Relaxed crystal structures

Cu3VS4 (P-43m), relaxed in PBE:
{"group": "P-43m", "cell": {"a": 5.433}, "sites": [["Cu", "3c", 0, 0.5, 0.5], ["V", "1b", 0.5, 0.5, 0.5], ["S", "4e", 0.2644, 0.2644, 0.2644]]}

VS (Pnma), relaxed in PBE:
{"group": "Pnma", "cell": {"a": 5.835, "b": 3.208, "c": 5.795}, "sites": [["V", "4c", 0.0117, 0.25, 0.1954], ["S", "4c", 0.2179, 0.25, 0.5762]]}

CuB5S4 (I-4), relaxed in PBE:
{"group": "I-4", "cell": {"a": 7.172, "c": 4.584}, "sites": [["Cu", "2a", 0, 0, 0], ["B", "2d", 0, 0.5, 0.75], ["B", "8g", 0.5931, 0.1753, 0.0202], ["S", "8g", 0.1114, 0.2182, 0.2825]]}

CuB6S3 (R-3), relaxed in PBE:
{"group": "R-3", "cell": {"a": 9.106, "c": 10.193}, "sites": [["Cu", "6c", 0, 0, 0.3766], ["B", "18f", 0.8761, 0.8927, 0.1325], ["B", "18f", 0.9548, 0.7953, 0.032], ["S", "18f", 0.7668, 0.7666, 0.2874]]}

CuB6S3 (P-1), no spin, relaxed in PBE:
{"group": "P-1", "cell": {"a": 6.212, "b": 6.178, "c": 6.151, "alpha": 97.67, "beta": 96.81, "gamma": 96.18}, "sites": [["Cu", "2i", 0.3997, 0.5173, 0.6828], ["B", "2i", 0.0287, 0.1625, 0.2533], ["B", "2i", 0.2529, 0.0288, 0.1601], ["B", "2i", 0.1555, 0.2474, 0.025], ["B", "2i", 0.9901, 0.8784, 0.2352], ["B", "2i", 0.2313, 0.9829, 0.8703], ["B", "2i", 0.8731, 0.2306, 0.9857], ["S", "2i", 0.0767, 0.3024, 0.5513], ["S", "2i", 0.5474, 0.1027, 0.3035], ["S", "2i", 0.2943, 0.5401, 0.0698]]}

CuB6S2 (C2/m), relaxed in PBE:
{"group": "C2/m", "cell": {"a": 10.273, "b": 6.38, "c": 6.141, "beta": 104.53}, "sites": [["Cu", "4i", 0.3115, 0, 0.4651], ["B", "4i", 0.1443, 0, 0.2158], ["B", "8j", -0.0059, 0.1342, 0.2348], ["B", "4i", 0.8506, 0, 0.068], ["B", "8j", 0.0895, 0.2267, 0.046], ["S", "4i", 0.6812, 0, 0.1468], ["S", "4h", 0, 0.2798, 0.5]]}

CuB6S2 (C2/m), no spin, relaxed in PBE:
{"group": "C2/m", "cell": {"a": 10.273, "b": 6.38, "c": 6.141, "beta": 104.52}, "sites": [["Cu", "4i", 0.1885, 0, 0.0349], ["B", "4i", 0.3506, 0, 0.568], ["B", "4i", 0.3557, 0, 0.2842], ["B", "8j", 0.0059, 0.3658, 0.2652], ["B", "8j", 0.0895, 0.2733, 0.546], ["S", "4g", 0, 0.2202, 0], ["S", "4i", 0.1812, 0, 0.6468]]}

CuB6S3 (C2/m), relaxed in PBE:
{"group": "C2/m", "cell": {"a": 7.842, "b": 9.697, "c": 6.227, "beta": 102.56}, "sites": [["Cu", "4e", 0.25, 0.25, 0], ["B", "4i", 0.0887, 0, 0.7789], ["B", "4i", 0.1366, 0, 0.3198], ["B", "8j", 0.0269, 0.1517, 0.3713], ["B", "8j", 0.1916, 0.094, 0.5852], ["S", "4i", 0.2385, 0, 0.0704], ["S", "8j", 0.0954, 0.3203, 0.2586]]}

Cu2B3S4 (R3m), relaxed in PBE:
{"group": "R3m", "cell": {"a": 6.358, "c": 22.384}, "sites": [["Cu", "3a", 0, 0, 0.012], ["Cu", "9b", 0.8533, 0.1467, 0.1775], ["B", "9b", 0.5024, 0.4976, 0.0501], ["B", "9b", 0.497, 0.503, 0.9732], ["S", "9b", 0.8326, 0.1674, 0.0802], ["S", "9b", 0.1684, 0.8316, 0.9418], ["S", "3a", 0, 0, 0.4195], ["S", "3a", 0, 0, 0.6039]]}
